Relaxed surfaces of Mg2SnN (Pbcm)

Miller indices refer to the conventional cell with roughly a = 3.2 Å, b = 5.5 Å, c = 14.9 Å. A slab's termination, or an adsorbate's site, needn't be the most stable one. Unless it was free, the lattice is the bulk crystal's, which may come from another functional.

A (001) slab (8 Mg, 4 N and 4 Sn atoms), relaxed in r2SCAN with the first 6 atoms held:
16
Lattice="3.2064 0 0 0 5.6523 0 0 0 26.5897" pbc="T T F"
Sn 0.508 0.449 11.928
Sn 2.699 3.275 11.928
Mg 0.795 2.353 14.662
Mg 2.411 5.179 14.662
N 2.391 1.413 15.679
N 0.815 4.239 15.679
Mg 0.797 0.438 7.304
Mg 2.41 3.264 7.304
N 2.398 1.387 8.191
N 0.808 4.213 8.191
Mg 0.807 2.315 9.35
Mg 2.4 5.141 9.35
Mg 0.796 0.473 16.695
Mg 2.411 3.299 16.695
Sn 0.371 2.15 19.515
Sn 2.835 4.976 19.515
